Relaxed structures: BaCu4Se3

Biaxial strain was applied to BaCu4Se3 in the (100) plane. Positive strain is tensile. Indices refer to the conventional cell of the ordered crystal (Cmcm). The atoms and the rest of the lattice relaxed, so that the only stress is the imposed one.

BaCu4Se3 (Cmcm), relaxed in PBEsol (GPAW):
{"group": "Cmcm", "cell": {"a": 4.068, "b": 14.875, "c": 10.245}, "sites": [["Ba", "4c", 0, 0.2399, 0.75], ["Cu", "8f", 0, 0.0004, 0.1241], ["Cu", "8f", 0, 0.4152, 0.0101], ["Se", "4c", 0, 0.4434, 0.25], ["Se", "8f", 0, 0.155, 0.0516]]}

BaCu4Se3 (Cmcm), -1.5% biaxial strain in the (100) plane, relaxed in r2SCAN (VASP):
{"group": "Cmcm", "cell": {"a": 4.151, "b": 14.854, "c": 10.188}, "sites": [["Ba", "4c", 0, 0.242, 0.75], ["Cu", "8f", 0, 0.0033, 0.6238], ["Cu", "8f", 0, 0.4148, 0.0096], ["Se", "4c", 0, 0.4409, 0.25], ["Se", "8f", 0, 0.1518, 0.0529]]}

BaCu4Se3 (Cmcm), -1.5% biaxial strain in the (100) plane, relaxed in PBEsol (GPAW):
{"group": "Cmcm", "cell": {"a": 4.116, "b": 14.651, "c": 10.092}, "sites": [["Ba", "4c", 0, 0.2402, 0.75], ["Cu", "8f", 0, 0.0021, 0.6242], ["Cu", "8f", 0, 0.4141, 0.0079], ["Se", "4c", 0, 0.4427, 0.25], ["Se", "8f", 0, 0.1551, 0.0524]]}

BaCu4Se3 (Cmcm), +1.5% biaxial strain in the (100) plane, relaxed in r2SCAN (VASP):
{"group": "Cmcm", "cell": {"a": 4.063, "b": 15.307, "c": 10.498}, "sites": [["Ba", "4c", 0, 0.2417, 0.75], ["Cu", "8f", 0, 0.0011, 0.1236], ["Cu", "8f", 0, 0.4169, 0.0139], ["Se", "4c", 0, 0.4417, 0.25], ["Se", "8f", 0, 0.1513, 0.0521]]}

BaCu4Se3 (Cmcm), +1.5% biaxial strain in the (100) plane, relaxed in PBEsol (GPAW):
{"group": "Cmcm", "cell": {"a": 4.023, "b": 15.097, "c": 10.399}, "sites": [["Ba", "4c", 0, 0.2397, 0.75], ["Cu", "8f", 0, 0.0025, 0.1239], ["Cu", "8f", 0, 0.4163, 0.0123], ["Se", "4c", 0, 0.4441, 0.25], ["Se", "8f", 0, 0.1549, 0.0509]]}

BaCu4Se3 (Cmcm), +3% biaxial strain in the (100) plane, relaxed in r2SCAN (VASP):
{"group": "Cmcm", "cell": {"a": 4.026, "b": 15.533, "c": 10.653}, "sites": [["Ba", "4c", 0, 0.2418, 0.75], ["Cu", "8f", 0, 0.0022, 0.1232], ["Cu", "8f", 0, 0.4179, 0.0151], ["Se", "4c", 0, 0.4416, 0.25], ["Se", "8f", 0, 0.1506, 0.0523]]}

BaCu4Se3 (Cmcm), +3% biaxial strain in the (100) plane, relaxed in PBEsol (GPAW):
{"group": "Cmcm", "cell": {"a": 3.98, "b": 15.32, "c": 10.553}, "sites": [["Ba", "4c", 0, 0.2396, 0.75], ["Cu", "8f", 0, 0.0044, 0.1237], ["Cu", "8f", 0, 0.4173, 0.0142], ["Se", "4c", 0, 0.4448, 0.25], ["Se", "8f", 0, 0.1546, 0.0505]]}

BaCu4Se3 (Cmcm), +3% biaxial strain in the (100) plane, other dimensions held, relaxed in r2SCAN (VASP):
{"group": "Cmcm", "cell": {"a": 4.106, "b": 15.533, "c": 10.653}, "sites": [["Ba", "4c", 0, 0.2429, 0.75], ["Cu", "8f", 0, 0, 0.623], ["Cu", "8f", 0, 0.4175, 0.0153], ["Se", "4c", 0, 0.4404, 0.25], ["Se", "8f", 0, 0.1484, 0.0521]]}

BaCu4Se3 (Cmcm), +3% biaxial strain in the (100) plane, other dimensions held, relaxed in PBEsol (GPAW):
{"group": "Cmcm", "cell": {"a": 4.068, "b": 15.32, "c": 10.553}, "sites": [["Ba", "4c", 0, 0.2408, 0.75], ["Cu", "8f", 0, 0.0012, 0.1236], ["Cu", "8f", 0, 0.417, 0.0138], ["Se", "4c", 0, 0.4432, 0.25], ["Se", "8f", 0, 0.1517, 0.0506]]}
